Relaxed crystal structures

K4MgSi2Se2 (P-42m), relaxed in r2SCAN+rVV10:
{"group": "P-42m", "cell": {"a": 6.268, "c": 13.526}, "sites": [["K", "4n", 0.189, 0.189, 0.3579], ["K", "4n", 0.2645, 0.2645, 0.8152], ["Mg", "1a", 0, 0, 0], ["Mg", "1d", 0.5, 0.5, 0], ["Si", "4n", 0.3631, 0.3631, 0.5623], ["Se", "4n", 0.2463, 0.2463, 0.109]]}

Cs2NaSiSe (P-42m), relaxed in r2SCAN+rVV10:
{"group": "P-42m", "cell": {"a": 7.016, "c": 14.566}, "sites": [["Cs", "4n", 0.1917, 0.1917, 0.3595], ["Cs", "4n", 0.2671, 0.2671, 0.8088], ["Na", "1a", 0, 0, 0], ["Na", "1d", 0.5, 0.5, 0], ["Na", "2e", 0.5, 0, 0], ["Si", "4n", 0.3785, 0.3785, 0.5587], ["Se", "4n", 0.2477, 0.2477, 0.1073]]}

Cs2LiSiSe (P-42m), relaxed in r2SCAN+rVV10:
{"group": "P-42m", "cell": {"a": 6.748, "c": 14.459}, "sites": [["Cs", "4n", 0.1924, 0.1924, 0.3525], ["Cs", "4n", 0.264, 0.264, 0.8186], ["Li", "1a", 0, 0, 0], ["Li", "1d", 0.5, 0.5, 0], ["Li", "2e", 0.5, 0, 0], ["Si", "4n", 0.3729, 0.3729, 0.5582], ["Se", "4n", 0.2477, 0.2477, 0.0888]]}

Cs2Mg2SiSe (Pmma), relaxed in r2SCAN+rVV10:
{"group": "Pmma", "cell": {"a": 6.551, "b": 6.61, "c": 8.67}, "sites": [["Mg", "4g", 0, 0.2241, 0], ["Si", "2e", 0.25, 0, 0.1776], ["Se", "2f", 0.25, 0.5, 0.8426], ["Cs", "2e", 0.25, 0, 0.6363], ["Cs", "2f", 0.25, 0.5, 0.3534]]}

Cs3Li2SiSe2 (P-42m), relaxed in r2SCAN+rVV10:
{"group": "P-42m", "cell": {"a": 6.684, "c": 22.346}, "sites": [["Cs", "4n", 0.1924, 0.1924, 0.4033], ["Cs", "4n", 0.2656, 0.2656, 0.7078], ["Cs", "4n", 0.2486, 0.2486, 0.0542], ["Li", "2g", 0, 0, 0.1751], ["Li", "2h", 0.5, 0.5, 0.1719], ["Li", "4m", 0, 0.5, 0.1736], ["Si", "4n", 0.3716, 0.3716, 0.5375], ["Se", "4n", 0.246, 0.246, 0.2316], ["Se", "4n", 0.2515, 0.2515, 0.8843]]}

Cs2KLi2SiSe2 (P-42m), relaxed in r2SCAN+rVV10:
{"group": "P-42m", "cell": {"a": 6.578, "c": 21.756}, "sites": [["Cs", "4n", 0.1933, 0.1933, 0.3989], ["Cs", "4n", 0.2647, 0.2647, 0.7159], ["K", "4n", 0.2489, 0.2489, 0.0528], ["Li", "2g", 0, 0, 0.1613], ["Li", "2h", 0.5, 0.5, 0.1583], ["Li", "4m", 0, 0.5, 0.16], ["Si", "4n", 0.3691, 0.3691, 0.5382], ["Se", "4n", 0.2461, 0.2461, 0.2204], ["Se", "4n", 0.251, 0.251, 0.9006]]}
